Relaxed surfaces of FeNbO4 (P2/c)

Miller indices refer to the conventional cell with roughly a = 4.7 Å, b = 5.6 Å, c = 5.0 Å, beta = 90.2°. A slab's termination, or an adsorbate's site, needn't be the most stable one. Unless it was free, the lattice is the bulk crystal's, which may come from another functional.

A (11-1) slab (16 Fe, 16 Nb and 64 O atoms), relaxed in r2SCAN:
96
Lattice="7.5141 0 0 0.8467 11.9857 0 0 0 25.897" pbc="T T F"
O 5.584 5.193 7.465
O 2.251 11.186 7.465
O 6.145 0.002 7.783
O 6.663 2.832 7.751
O 2.812 5.994 7.783
O 3.329 8.825 7.751
O 3.893 3.112 8.333
O 8.073 9.105 8.333
O 3.518 0.497 8.434
Fe 5.292 1.632 8.361
O 7.699 6.489 8.434
Fe 1.958 7.625 8.361
Nb 7.202 4.455 8.493
Nb 3.868 10.448 8.493
Nb 4.133 5.043 8.591
Nb 0.799 11.036 8.591
Fe 2.371 1.959 8.975
Fe 6.551 7.952 8.975
O 1.355 3.716 9.161
O 5.535 9.708 9.161
O 0.751 0.91 9.466
O 4.931 6.903 9.466
O 6.055 4.421 9.924
O 2.722 10.414 9.924
O 5.629 1.55 10.271
O 2.295 7.543 10.271
O 3.43 5.096 10.54
O 7.61 11.089 10.54
O 2.912 2.212 10.821
O 7.092 8.205 10.821
Nb 7.479 0.971 11.239
Fe 2.008 3.987 11.199
Nb 4.146 6.964 11.239
Fe 6.188 9.98 11.199
O 0.662 5.457 11.371
O 4.842 11.45 11.371
O 0.253 2.821 11.562
O 4.433 8.814 11.562
Nb 4.337 1.276 11.73
Nb 1.003 7.269 11.73
Fe 6.46 4.302 11.823
Fe 3.127 10.295 11.823
O 1.354 0.1 12.179
O 5.534 6.093 12.18
O 4.952 3.253 12.414
O 1.619 9.246 12.414
O 6.098 0.797 12.715
O 2.764 6.79 12.715
O 2.332 3.892 13.182
O 6.513 9.885 13.182
O 3.478 1.437 13.483
O 7.658 7.43 13.483
O 7.076 4.589 13.717
O 3.743 10.582 13.717
Fe 1.97 0.388 14.074
Fe 6.15 6.381 14.074
Nb 4.093 3.413 14.167
Nb 0.76 9.406 14.167
O 0.663 1.868 14.335
O 4.844 7.861 14.335
O 4.435 5.225 14.526
O 1.101 11.218 14.526
Fe 6.422 0.702 14.698
Nb 0.951 3.718 14.658
Fe 3.089 6.695 14.698
Nb 5.131 9.711 14.658
O 5.518 2.477 15.076
O 2.184 8.47 15.076
O 1.666 5.586 15.357
O 5.847 11.579 15.357
O 2.801 3.139 15.626
O 6.982 9.132 15.626
O 2.375 0.268 15.973
O 6.555 6.261 15.973
O 7.679 3.78 16.431
O 4.346 9.772 16.431
O 7.075 0.974 16.736
O 3.742 6.967 16.736
Fe 6.059 2.73 16.922
Fe 2.726 8.723 16.922
Nb 0.964 5.639 17.306
Nb 5.144 11.632 17.306
Nb 1.228 0.234 17.404
Nb 5.409 6.227 17.404
Fe 3.138 3.058 17.536
O 4.912 4.193 17.463
Fe 7.319 9.05 17.536
O 1.578 10.186 17.463
O 4.537 1.577 17.564
O 1.204 7.57 17.564
O 1.767 1.857 18.146
O 2.285 4.688 18.114
O 5.948 7.85 18.146
O 6.465 10.681 18.114
O 7.026 5.489 18.432
O 3.692 11.482 18.432
